Relaxed structures from a DFT study of the coincidence interface of Cu(111) with C-terminated 3C-SiC(-1-1-1)

They can include metastable forms and reference structures, such as a clean host or a free molecule. Learned potentials proposed many of the starting structures, and made any amorphous part.

A periodic cell (C36Cu90Si36), relaxed in r2SCAN with the first 31 atoms held:
162
Lattice="8.8487 2.1895 0 -6.3205 6.5684 0 0 0 24.6943" pbc="T T T"
Cu 0.001 0.001 1.033
Cu -1.202 2.199 1.21
Cu 1.297 2.203 1.168
Cu 3.759 2.185 1.203
Cu 6.296 2.212 1.168
Cu 2.542 4.413 1.203
Cu 5.08 4.353 1.203
Cu -3.814 6.512 1.21
Cu 3.789 6.536 1.168
Cu 1.228 6.618 1.21
Cu -2.509 4.327 1.301
Cu 0.038 4.422 1.301
Cu -1.317 6.581 1.301
C 0.001 0.001 23.033
C 5.888 1.471 23.035
C -2.095 2.19 23.034
C 0.859 2.926 23.035
C 3.794 3.65 23.033
C -1.263 5.11 23.039
C 1.683 5.849 23.034
C 4.634 6.554 23.035
C -3.376 7.291 23.034
Si -0.4 1.711 23.682
Si 2.542 2.426 23.704
Si 5.48 3.178 23.704
Si -2.523 3.886 23.697
Si 0.427 4.63 23.697
Si 3.36 5.346 23.704
Si -4.638 6.063 23.682
Si -1.692 6.813 23.697
Si 1.25 7.556 23.682
Cu 0.003 1.518 3.264
Cu 2.522 1.512 3.297
Cu 5.043 1.543 3.313
Cu -1.265 3.711 3.332
Cu 1.268 3.701 3.322
Cu 3.778 3.713 3.317
Cu 6.312 3.728 3.3
Cu -5.089 5.891 3.257
Cu -2.554 5.89 3.326
Cu -0.018 5.913 3.327
Cu 2.497 5.899 3.3
Cu 5.022 5.893 3.321
Cu 1.247 8.109 3.257
Cu 1.235 0.842 5.347
Cu 7.561 3.043 5.348
Cu 2.492 7.421 5.347
Cu -2.562 3.044 5.377
Cu -0.021 3.031 5.373
Cu 2.509 3.03 5.378
Cu 5.033 3.049 5.376
Cu -3.838 5.226 5.368
Cu -1.295 5.23 5.38
Cu 1.234 5.221 5.379
Cu 3.749 5.228 5.378
Cu -2.553 7.418 5.37
Cu -0.023 7.428 5.365
Cu -0.045 0.176 7.428
Cu -1.311 2.367 7.431
Cu 1.225 2.359 7.429
Cu 3.759 2.364 7.438
Cu 6.285 2.369 7.434
Cu 2.483 4.546 7.446
Cu -2.581 4.56 7.435
Cu -0.05 4.551 7.437
Cu 5.008 4.562 7.439
Cu -3.839 6.745 7.428
Cu -1.303 6.747 7.434
Cu 1.223 6.739 7.433
Cu 3.737 6.743 7.439
Cu -0.061 1.694 9.487
Cu 2.475 1.698 9.497
Cu 5.011 1.697 9.501
Cu -1.341 3.886 9.503
Cu 1.195 3.872 9.495
Cu 3.742 3.877 9.511
Cu 6.263 3.886 9.498
Cu -5.114 6.07 9.493
Cu -2.591 6.081 9.501
Cu -0.062 6.067 9.504
Cu 2.469 6.053 9.515
Cu 4.991 6.074 9.507
Cu 1.217 8.247 9.503
Cu 7.526 3.183 11.548
Cu 1.195 1.027 11.551
Cu 3.74 1.055 11.565
Cu -2.625 3.214 11.583
Cu -0.11 3.21 11.559
Cu 2.44 3.227 11.568
Cu 5.011 3.215 11.585
Cu -3.863 5.415 11.57
Cu -1.353 5.417 11.578
Cu 1.164 5.391 11.564
Cu 3.715 5.38 11.6
Cu 2.467 7.543 11.581
Cu -0.045 7.575 11.567
Cu -0.035 0.252 13.549
Cu -1.415 2.429 13.599
Cu 6.287 2.42 13.626
Cu 1.113 2.589 13.578
Cu 3.674 2.643 13.629
Cu -0.147 4.743 13.643
Cu 3.809 6.923 13.637
Cu -3.804 7.003 13.586
Cu -1.278 6.956 13.637
Cu 4.952 4.709 13.748
Cu -2.573 4.755 13.675
Cu 2.309 4.92 13.656
C -0.411 7.965 15.419
C 0.848 2.859 15.528
C 3.826 3.597 15.469
C 6.751 4.319 15.493
C -1.25 5.064 15.456
C 1.713 5.737 15.452
C 4.662 6.511 15.479
C -3.35 7.254 15.518
C 2.549 8.69 15.493
Si 1.281 7.453 15.986
Si -0.406 1.632 16.078
Si 2.543 2.389 16.081
Si 5.497 3.09 16.082
Si -2.504 3.835 16.091
Si 0.444 4.563 16.093
Si 3.386 5.292 16.083
Si -4.619 6.034 16.081
Si -1.669 6.767 16.093
C 1.274 7.489 17.945
C -0.412 1.66 17.992
C 2.543 2.402 17.994
C 5.493 3.117 17.987
C -2.513 3.857 17.991
C 0.427 4.585 17.997
C 3.39 5.31 17.989
C -4.62 6.042 17.991
C -1.67 6.775 17.993
Si 1.276 1.182 18.607
Si 4.224 1.911 18.616
Si 7.179 2.624 18.595
Si -0.829 3.365 18.616
Si 2.118 4.104 18.614
Si 5.073 4.825 18.61
Si -2.938 5.561 18.615
Si 0.015 6.293 18.608
Si 2.956 7.018 18.595
C 1.273 1.196 20.509
C 4.218 1.925 20.513
C 7.172 2.649 20.502
C -0.831 3.384 20.514
C 2.115 4.12 20.513
C 5.068 4.84 20.509
C -2.942 5.571 20.513
C 0.006 6.309 20.51
C 2.955 7.034 20.502
Si 0.855 2.901 21.135
Si 3.799 3.631 21.136
Si 6.756 4.357 21.133
Si -1.256 5.09 21.141
Si 1.689 5.826 21.135
Si 4.639 6.545 21.132
Si -3.366 7.275 21.136
Si -0.417 8.013 21.135
Si 2.535 8.738 21.124

A periodic cell (C36Cu92Si36), relaxed in r2SCAN with the first 31 atoms held:
164
Lattice="8.8487 2.1895 0 -6.3205 6.5684 0 0 0 24.6943" pbc="T T T"
Cu 0.001 0.001 1.033
Cu -1.202 2.199 1.21
Cu 1.297 2.203 1.168
Cu 3.759 2.185 1.203
Cu 6.296 2.212 1.168
Cu 2.542 4.413 1.203
Cu 5.08 4.353 1.203
Cu -3.814 6.512 1.21
Cu 3.789 6.536 1.168
Cu 1.228 6.618 1.21
Cu -2.509 4.327 1.301
Cu 0.038 4.422 1.301
Cu -1.317 6.581 1.301
C 0.001 0.001 23.033
C 5.888 1.471 23.035
C -2.095 2.19 23.034
C 0.859 2.926 23.035
C 3.794 3.65 23.033
C -1.263 5.11 23.039
C 1.683 5.849 23.034
C 4.634 6.554 23.035
C -3.376 7.291 23.034
Si -0.4 1.711 23.682
Si 2.542 2.426 23.704
Si 5.48 3.178 23.704
Si -2.523 3.886 23.697
Si 0.427 4.63 23.697
Si 3.36 5.346 23.704
Si -4.638 6.063 23.682
Si -1.692 6.813 23.697
Si 1.25 7.556 23.682
Cu 0.01 1.471 3.231
Cu -5.085 5.849 3.229
Cu 1.251 8.067 3.227
Cu 2.53 1.468 3.274
Cu 5.048 1.501 3.29
Cu -1.259 3.663 3.301
Cu 1.276 3.655 3.298
Cu 3.78 3.67 3.295
Cu 6.314 3.685 3.265
Cu -2.549 5.846 3.303
Cu 5.02 5.85 3.29
Cu -0.013 5.866 3.298
Cu 2.5 5.856 3.274
Cu 1.244 0.766 5.299
Cu -0.009 2.945 5.318
Cu 2.519 2.947 5.347
Cu -2.561 2.961 5.314
Cu 5.038 2.967 5.325
Cu 7.566 2.96 5.284
Cu -3.835 5.148 5.314
Cu -1.283 5.139 5.326
Cu 1.248 5.136 5.335
Cu 3.75 5.148 5.337
Cu -2.541 7.338 5.328
Cu -0.011 7.333 5.303
Cu 2.499 7.345 5.297
Cu -0.04 0.072 7.349
Cu -1.305 2.246 7.331
Cu 6.297 2.21 7.323
Cu -2.576 4.442 7.341
Cu 1.231 2.247 7.38
Cu 3.777 2.245 7.393
Cu -0.021 4.424 7.363
Cu 2.498 4.423 7.414
Cu 5.008 4.441 7.36
Cu -3.832 6.635 7.354
Cu -1.284 6.612 7.354
Cu 1.252 6.614 7.363
Cu 3.739 6.635 7.37
Cu 6.271 3.621 9.296
Cu 5.033 1.499 9.416
Cu -0.083 1.565 9.41
Cu 2.475 1.557 9.415
Cu -1.319 3.74 9.358
Cu -2.582 5.931 9.376
Cu 0.001 5.906 9.392
Cu 4.986 5.938 9.382
Cu -5.124 5.951 9.397
Cu 1.255 8.079 9.406
Cu 1.214 3.719 9.472
Cu 3.769 3.719 9.478
Cu 2.502 5.894 9.479
Cu -2.606 2.773 11.179
Cu 1.14 0.918 11.446
Cu -3.887 5.319 11.409
Cu -1.28 5.298 11.365
Cu -2.599 7.446 11.434
Cu 5.011 2.942 11.526
Cu 2.455 3.033 11.545
Cu 7.55 2.954 11.489
Cu -0.166 3.07 11.515
Cu 0.032 7.386 11.455
Cu 2.519 7.372 11.527
Cu 1.217 5.175 11.569
Cu 3.798 5.203 11.57
Cu -2.543 4.103 12.92
Cu -1.289 6.861 13.41
Cu -3.953 7.152 13.44
Cu -0.013 0.087 13.544
Cu -1.38 2.173 13.57
Cu 6.306 2.223 13.591
Cu 3.723 2.487 13.624
Cu 1.046 2.586 13.555
Cu 1.277 6.647 13.592
Cu 3.937 6.743 13.583
Cu 5.03 4.452 13.721
Cu -0.306 4.636 13.656
Cu 2.485 4.615 13.684
Cu -2.842 5.536 14.521
C 0.854 2.903 15.523
C 3.814 3.635 15.457
C 6.744 4.352 15.488
C 1.71 5.81 15.474
C -3.353 7.277 15.548
C -0.393 8.009 15.477
C 2.538 8.745 15.531
C -4.198 4.379 15.577
C -1.221 5.083 15.597
Si -0.411 1.686 16.09
Si 2.54 2.421 16.081
Si 5.495 3.135 16.092
Si 0.466 4.599 16.122
Si 3.389 5.338 16.093
Si 1.288 7.52 16.087
Si -2.496 3.822 16.165
Si -4.665 6.089 16.168
Si -1.623 6.834 16.158
C -0.415 1.696 18.004
C 2.544 2.424 17.995
C 5.486 3.148 17.998
C -2.515 3.875 18.039
C 0.438 4.613 18.019
C 3.385 5.337 17.999
C -4.626 6.077 18.043
C -1.668 6.807 18.035
C 1.275 7.522 18
Si 1.271 1.218 18.633
Si 4.221 1.942 18.637
Si 7.175 2.662 18.619
Si -0.823 3.393 18.643
Si 2.122 4.124 18.631
Si 5.064 4.847 18.636
Si -2.938 5.586 18.644
Si 0.018 6.314 18.643
Si 2.956 7.04 18.633
C 1.271 1.215 20.522
C 4.216 1.942 20.525
C 7.17 2.669 20.514
C -0.829 3.401 20.529
C 2.117 4.133 20.522
C 5.064 4.854 20.524
C -2.942 5.586 20.529
C 0.006 6.322 20.529
C 2.955 7.047 20.522
Si 5.903 1.46 21.146
Si -2.094 2.183 21.144
Si 0.856 2.917 21.149
Si 3.798 3.644 21.149
Si 1.689 5.837 21.148
Si -6.315 6.564 21.135
Si 4.639 6.557 21.146
Si -3.368 7.29 21.146
Si -1.256 5.104 21.154

A periodic cell (C36Cu92Si36), relaxed in r2SCAN with the first 31 atoms held:
164
Lattice="8.8487 2.1895 0 -6.3205 6.5684 0 0 0 24.6943" pbc="T T T"
Cu 0.001 0.001 1.033
Cu -1.202 2.199 1.21
Cu 1.297 2.203 1.168
Cu 3.759 2.185 1.203
Cu 6.296 2.212 1.168
Cu 2.542 4.413 1.203
Cu 5.08 4.353 1.203
Cu -3.814 6.512 1.21
Cu 3.789 6.536 1.168
Cu 1.228 6.618 1.21
Cu -2.509 4.327 1.301
Cu 0.038 4.422 1.301
Cu -1.317 6.581 1.301
C 0.001 0.001 23.033
C 5.888 1.471 23.035
C -2.095 2.19 23.034
C 0.859 2.926 23.035
C 3.794 3.65 23.033
C -1.263 5.11 23.039
C 1.683 5.849 23.034
C 4.634 6.554 23.035
C -3.376 7.291 23.034
Si -0.4 1.711 23.682
Si 2.542 2.426 23.704
Si 5.48 3.178 23.704
Si -2.523 3.886 23.697
Si 0.427 4.63 23.697
Si 3.36 5.346 23.704
Si -4.638 6.063 23.682
Si -1.692 6.813 23.697
Si 1.25 7.556 23.682
Cu -0.007 1.452 3.228
Cu -5.104 5.827 3.231
Cu 1.237 8.049 3.242
Cu 2.51 1.452 3.263
Cu 5.034 1.487 3.292
Cu 1.261 3.642 3.284
Cu -1.275 3.651 3.295
Cu 3.773 3.654 3.288
Cu 6.308 3.667 3.272
Cu -2.576 5.836 3.288
Cu 2.489 5.841 3.276
Cu 5.013 5.83 3.289
Cu -0.031 5.86 3.301
Cu 1.209 0.721 5.287
Cu -2.573 2.926 5.327
Cu -0.041 2.917 5.295
Cu 2.491 2.918 5.309
Cu 5.023 2.94 5.328
Cu 7.548 2.926 5.31
Cu -3.867 5.103 5.313
Cu -1.344 5.127 5.297
Cu 1.213 5.115 5.317
Cu 3.739 5.113 5.333
Cu -2.581 7.308 5.312
Cu -0.046 7.314 5.331
Cu 2.469 7.301 5.322
Cu 1.196 2.183 7.313
Cu 3.739 2.201 7.339
Cu -0.143 4.419 7.277
Cu 2.46 4.386 7.344
Cu -3.879 6.552 7.336
Cu -1.314 2.2 7.368
Cu 6.269 2.203 7.371
Cu 8.782 2.193 7.384
Cu -2.633 4.379 7.365
Cu 4.998 4.395 7.382
Cu -1.354 6.584 7.358
Cu 1.186 6.565 7.395
Cu 3.7 6.564 7.404
Cu 1.015 3.736 9.194
Cu 2.459 1.421 9.311
Cu -0.049 1.485 9.439
Cu 4.99 1.469 9.389
Cu 3.724 3.65 9.379
Cu -1.421 3.656 9.421
Cu 6.276 3.667 9.413
Cu -2.645 5.82 9.402
Cu -0.133 5.861 9.427
Cu 1.197 8.035 9.439
Cu -5.154 5.836 9.455
Cu 2.41 5.804 9.478
Cu 4.923 5.832 9.484
Cu 2.079 3.007 11.013
Cu 5.095 2.913 11.403
Cu -2.582 7.28 11.391
Cu 1.214 0.769 11.518
Cu -0.251 2.922 11.51
Cu 7.552 2.908 11.506
Cu -3.909 5.139 11.543
Cu -1.417 5.081 11.478
Cu -0.053 7.281 11.473
Cu 2.46 7.279 11.526
Cu -2.723 2.932 11.556
Cu 3.611 5.006 11.583
Cu 1.084 5.106 11.551
Cu 3.236 2.586 12.765
Cu 0.011 0.009 13.546
Cu 6.385 2.056 13.524
Cu -1.261 6.459 13.475
Cu -1.541 2.154 13.572
Cu 0.995 2.298 13.558
Cu -2.67 4.431 13.649
Cu -0.217 4.354 13.621
Cu 1.274 6.528 13.577
Cu 3.808 6.592 13.597
Cu -3.758 6.809 13.574
Cu 4.859 4.226 13.66
Cu 2.355 4.465 13.843
Cu 4.284 1.862 14.499
C -1.23 5.093 15.446
C -2.075 2.19 15.516
C 0.869 2.923 15.494
C -4.166 4.383 15.482
C 1.729 5.818 15.493
C -6.282 6.564 15.535
C 3.835 3.652 15.554
C -3.335 7.293 15.582
C -0.375 8.028 15.589
Si -0.389 1.695 16.089
Si 2.518 2.442 16.15
Si -2.493 3.884 16.105
Si 0.452 4.618 16.103
Si 3.422 5.369 16.11
Si -4.607 6.073 16.097
Si 1.318 7.532 16.092
Si 5.552 3.19 16.177
Si -1.635 6.748 16.166
C -0.397 1.703 18.004
C 2.549 2.437 18.029
C 5.504 3.164 18.047
C -2.503 3.894 18.007
C 0.442 4.622 18.004
C 3.401 5.354 18.009
C -4.606 6.08 18.008
C -1.656 6.798 18.04
C 1.291 7.532 18.005
Si 1.282 1.211 18.632
Si 4.235 1.942 18.643
Si 7.198 2.669 18.635
Si -0.819 3.403 18.63
Si 2.128 4.144 18.635
Si 5.081 4.872 18.644
Si -2.932 5.588 18.645
Si 0.032 6.321 18.644
Si 2.975 7.057 18.631
C 1.278 1.215 20.522
C 4.223 1.943 20.528
C 7.18 2.674 20.524
C -0.825 3.407 20.521
C 2.121 4.142 20.523
C 5.073 4.865 20.529
C -2.938 5.589 20.53
C 0.014 6.326 20.529
C 2.964 7.055 20.522
Si 5.91 1.463 21.148
Si -2.087 2.19 21.146
Si 0.86 2.92 21.145
Si 3.804 3.65 21.147
Si 1.696 5.844 21.149
Si -6.306 6.568 21.141
Si -3.362 7.292 21.148
Si -4.204 4.375 21.15
Si -1.251 5.107 21.153

A slab (C36Cu91Si36), relaxed in r2SCAN with the first 31 atoms held:
163
Lattice="8.8487 2.1895 0 -6.3205 6.5684 0 0 0 35.9429" pbc="T T F"
C 0.002 0.001 14.099
C 5.889 1.471 14.102
C -2.095 2.19 14.1
C 0.859 2.927 14.102
C 3.794 3.651 14.1
C -1.262 5.11 14.105
C 1.683 5.85 14.1
C 4.635 6.554 14.102
C -3.375 7.291 14.1
Si -0.4 1.711 14.749
Si -4.637 6.063 14.749
Si 1.25 7.557 14.749
Si 2.542 2.427 14.771
Si 5.48 3.178 14.771
Si -2.522 3.887 14.763
Si 0.427 4.631 14.763
Si 3.36 5.347 14.771
Si -1.692 6.813 14.763
Cu 0.002 0.001 16.794
Cu 1.297 2.203 16.929
Cu 6.296 2.212 16.929
Cu 3.789 6.537 16.929
Cu -1.201 2.199 16.971
Cu 3.759 2.185 16.964
Cu 2.542 4.413 16.964
Cu 5.081 4.353 16.964
Cu -3.814 6.513 16.971
Cu 1.228 6.618 16.971
Cu -2.509 4.328 17.062
Cu 0.039 4.422 17.062
Cu -1.317 6.581 17.062
C 0.002 0.001 6.695
C 2.951 0.732 6.701
C 5.901 1.461 6.694
C -2.105 2.19 6.701
C 0.844 2.921 6.694
C 3.794 3.651 6.697
C -4.211 4.381 6.694
C -1.262 5.11 6.698
C 1.688 5.84 6.701
Si -0.418 1.704 7.081
Si 2.529 2.436 7.081
Si 5.479 3.162 7.081
Si -2.527 3.895 7.083
Si 0.423 4.623 7.083
Si 3.375 5.354 7.081
Si -4.634 6.082 7.081
Si -1.683 6.813 7.083
Si 1.266 7.544 7.081
C -0.42 1.705 9.074
C 2.529 2.435 9.076
C 5.479 3.163 9.076
C -2.525 3.893 9.076
C 0.423 4.626 9.076
C 3.374 5.354 9.076
C -4.633 6.083 9.074
C -1.685 6.812 9.076
C 1.266 7.543 9.074
Si 1.266 1.218 9.666
Si 4.214 1.947 9.668
Si 7.165 2.677 9.666
Si -0.839 3.408 9.669
Si 2.109 4.139 9.668
Si 5.06 4.866 9.668
Si -2.948 5.595 9.669
Si 0 6.328 9.669
Si 2.951 7.057 9.666
C 1.266 1.217 11.578
C 4.212 1.947 11.58
C 7.166 2.678 11.578
C -0.836 3.408 11.581
C 2.11 4.141 11.58
C 5.061 4.864 11.58
C -2.949 5.592 11.581
C -0.001 6.33 11.581
C 2.951 7.057 11.578
Si 0.002 0.001 12.192
Si 5.898 1.466 12.2
Si -2.099 2.192 12.2
Si 0.85 2.921 12.2
Si 3.794 3.651 12.2
Si -1.262 5.11 12.206
Si 1.684 5.845 12.2
Si 4.634 6.565 12.2
Si -3.371 7.294 12.2
Cu 0.02 1.453 19.014
Cu -5.07 5.828 19.014
Cu 1.264 8.049 19.014
Cu 2.54 1.449 19.053
Cu 5.06 1.483 19.073
Cu -1.248 3.648 19.084
Cu 1.284 3.638 19.073
Cu 3.794 3.651 19.072
Cu 6.328 3.665 19.053
Cu -2.536 5.829 19.084
Cu 2.514 5.838 19.053
Cu 5.038 5.83 19.073
Cu -0.003 5.854 19.084
Cu 1.266 0.724 21.098
Cu -2.529 2.923 21.126
Cu 0.011 2.912 21.119
Cu 2.538 2.912 21.128
Cu 5.062 2.932 21.128
Cu 7.592 2.924 21.098
Cu -3.803 5.107 21.119
Cu -1.262 5.11 21.133
Cu 1.265 5.107 21.126
Cu 3.782 5.108 21.128
Cu -2.523 7.301 21.126
Cu 0.005 7.312 21.119
Cu 2.524 7.303 21.098
Cu 0.002 0.001 23.174
Cu -1.261 2.19 23.178
Cu 1.269 2.184 23.179
Cu 3.8 2.19 23.186
Cu 6.327 2.197 23.179
Cu -2.53 4.382 23.183
Cu 0.002 4.376 23.183
Cu 2.527 4.376 23.186
Cu 5.056 4.385 23.186
Cu -3.793 6.569 23.178
Cu -1.259 6.572 23.183
Cu 1.266 6.572 23.178
Cu 3.787 6.571 23.179
Cu 0.003 1.46 25.242
Cu 2.532 1.46 25.244
Cu 5.062 1.462 25.244
Cu 1.265 3.647 25.244
Cu -1.263 3.65 25.243
Cu 3.794 3.651 25.245
Cu 6.322 3.653 25.244
Cu -5.056 5.84 25.242
Cu -2.526 5.841 25.243
Cu 0.003 5.839 25.243
Cu 2.528 5.839 25.244
Cu 5.056 5.843 25.244
Cu 1.266 8.031 25.242
Cu 1.267 0.73 27.301
Cu -2.528 2.923 27.301
Cu -0.001 2.919 27.302
Cu 2.529 2.919 27.301
Cu 5.06 2.921 27.301
Cu 7.587 2.922 27.301
Cu -3.791 5.113 27.302
Cu -1.262 5.11 27.301
Cu 1.265 5.107 27.301
Cu 3.793 5.111 27.301
Cu -2.523 7.3 27.301
Cu 0.004 7.298 27.302
Cu 2.529 7.299 27.301
Cu 0.002 0.001 29.343
Cu -1.265 2.191 29.343
Cu 1.265 2.191 29.343
Cu 3.795 2.192 29.343
Cu 6.323 2.19 29.343
Cu -2.527 4.382 29.344
Cu 0.001 4.379 29.344
Cu 2.53 4.379 29.343
Cu 5.057 4.381 29.343
Cu -3.789 6.572 29.343
Cu -1.26 6.57 29.344
Cu 1.267 6.568 29.343
Cu 3.794 6.571 29.343

A slab (C36Cu91Si36), relaxed in r2SCAN with the first 31 atoms held:
163
Lattice="8.8487 2.1895 0 -6.3205 6.5684 0 0 0 35.7073" pbc="T T F"
C 0.001 0 15.981
C 5.888 1.47 15.984
C -2.095 2.189 15.982
C 0.859 2.925 15.984
C 3.794 3.649 15.982
C -1.263 5.109 15.987
C 1.683 5.848 15.982
C 4.634 6.553 15.984
C -3.376 7.29 15.982
Si -0.4 1.71 16.631
Si -2.523 3.885 16.645
Si 0.427 4.629 16.645
Si -4.638 6.062 16.631
Si -1.692 6.812 16.645
Si 1.25 7.555 16.631
Si 2.542 2.425 16.653
Si 5.479 3.177 16.653
Si 3.36 5.345 16.653
Cu 0.001 0 18.676
Cu 1.297 2.202 18.811
Cu 3.759 2.184 18.846
Cu 6.296 2.211 18.811
Cu 2.542 4.412 18.846
Cu 5.08 4.352 18.846
Cu 3.788 6.535 18.811
Cu -1.202 2.198 18.853
Cu -2.509 4.327 18.944
Cu 0.038 4.421 18.944
Cu -3.814 6.511 18.853
Cu -1.317 6.58 18.944
Cu 1.227 6.617 18.853
Cu 0.001 0 6.469
Cu -1.353 2.146 6.522
Cu 6.327 2.079 6.54
Cu 1.166 2.24 6.54
Cu 1.349 6.512 6.522
Cu 3.887 6.629 6.54
Cu -3.784 6.669 6.522
Cu -2.526 4.436 6.626
Cu -0.048 4.351 6.626
Cu -1.214 6.539 6.626
Cu 3.766 2.194 6.731
Cu 2.546 4.401 6.731
Cu 5.068 4.354 6.731
C 2.96 0.751 8.428
C 0.829 2.933 8.433
C 3.794 3.649 8.414
C -4.194 4.386 8.433
C 6.72 4.377 8.428
C -1.263 5.109 8.393
C 1.701 5.82 8.428
C -0.424 8.009 8.433
C 0.001 0 8.46
Si -0.43 1.701 9.022
Si 2.514 2.441 9.038
Si 5.48 3.145 9.038
Si 3.387 5.362 9.038
Si -4.631 6.092 9.022
Si 1.272 7.534 9.022
Si -2.52 3.89 9.05
Si 0.422 4.63 9.05
Si -1.69 6.808 9.05
C -0.425 1.707 10.931
C 2.527 2.438 10.935
C 5.476 3.158 10.935
C -2.523 3.895 10.942
C 0.419 4.625 10.942
C 3.377 5.352 10.935
C -4.628 6.085 10.931
C -1.685 6.807 10.942
C 1.265 7.535 10.931
Si 1.262 1.217 11.562
Si 4.211 1.944 11.569
Si 7.166 2.673 11.562
Si -0.84 3.405 11.575
Si 2.108 4.14 11.569
Si 5.061 4.864 11.569
Si -2.95 5.595 11.575
Si 0.001 6.327 11.575
Si 2.953 7.058 11.562
C 1.265 1.217 13.453
C 4.21 1.945 13.457
C 7.164 2.675 13.453
C -0.837 3.407 13.461
C 2.109 4.141 13.457
C 5.061 4.862 13.457
C -2.95 5.591 13.461
C -0.002 6.329 13.461
C 2.952 7.056 13.453
Si 0.001 0 14.084
Si 5.897 1.464 14.093
Si -2.099 2.189 14.092
Si 0.85 2.92 14.093
Si 3.794 3.649 14.092
Si -1.263 5.109 14.099
Si 1.684 5.845 14.092
Si 4.634 6.563 14.093
Si -3.373 7.293 14.092
Cu 2.54 1.447 20.936
Cu 0.019 1.452 20.898
Cu 6.328 3.665 20.936
Cu -5.07 5.827 20.898
Cu 2.513 5.836 20.936
Cu 1.263 8.047 20.898
Cu 5.06 1.482 20.955
Cu -1.248 3.647 20.964
Cu 1.284 3.636 20.955
Cu 3.794 3.649 20.955
Cu -2.536 5.828 20.964
Cu 5.037 5.829 20.955
Cu -0.004 5.853 20.964
Cu 1.266 0.723 22.982
Cu -2.53 2.924 23.008
Cu 0.009 2.91 23.001
Cu 2.537 2.91 23.01
Cu 5.063 2.931 23.01
Cu 7.592 2.924 22.982
Cu -3.804 5.107 23.001
Cu -1.263 5.109 23.013
Cu 1.263 5.104 23.008
Cu 3.781 5.107 23.01
Cu -2.522 7.299 23.008
Cu 0.006 7.31 23.001
Cu 2.523 7.301 22.982
Cu 0.001 0 25.054
Cu -1.262 2.188 25.058
Cu 1.268 2.183 25.059
Cu 3.8 2.19 25.065
Cu 6.326 2.196 25.059
Cu -2.531 4.382 25.061
Cu 0.001 4.374 25.061
Cu 2.526 4.374 25.065
Cu 5.055 4.384 25.065
Cu -3.793 6.568 25.058
Cu -1.259 6.571 25.061
Cu 1.266 6.57 25.058
Cu 3.786 6.57 25.059
Cu 0.003 1.459 27.118
Cu 2.533 1.458 27.119
Cu 5.063 1.46 27.119
Cu -1.265 3.649 27.118
Cu 1.263 3.645 27.119
Cu 3.794 3.649 27.12
Cu 6.322 3.653 27.119
Cu -5.057 5.838 27.118
Cu -2.526 5.841 27.118
Cu 0.002 5.837 27.118
Cu 2.526 5.837 27.119
Cu 5.055 5.843 27.119
Cu 1.266 8.03 27.118
Cu 1.266 0.73 29.158
Cu -2.529 2.923 29.159
Cu -0.002 2.918 29.159
Cu 2.529 2.918 29.158
Cu 5.059 2.921 29.158
Cu 7.586 2.921 29.158
Cu -3.791 5.112 29.159
Cu -1.263 5.109 29.159
Cu 1.264 5.106 29.159
Cu 3.792 5.11 29.158
Cu -2.523 7.299 29.159
Cu 0.004 7.297 29.159
Cu 2.529 7.298 29.158
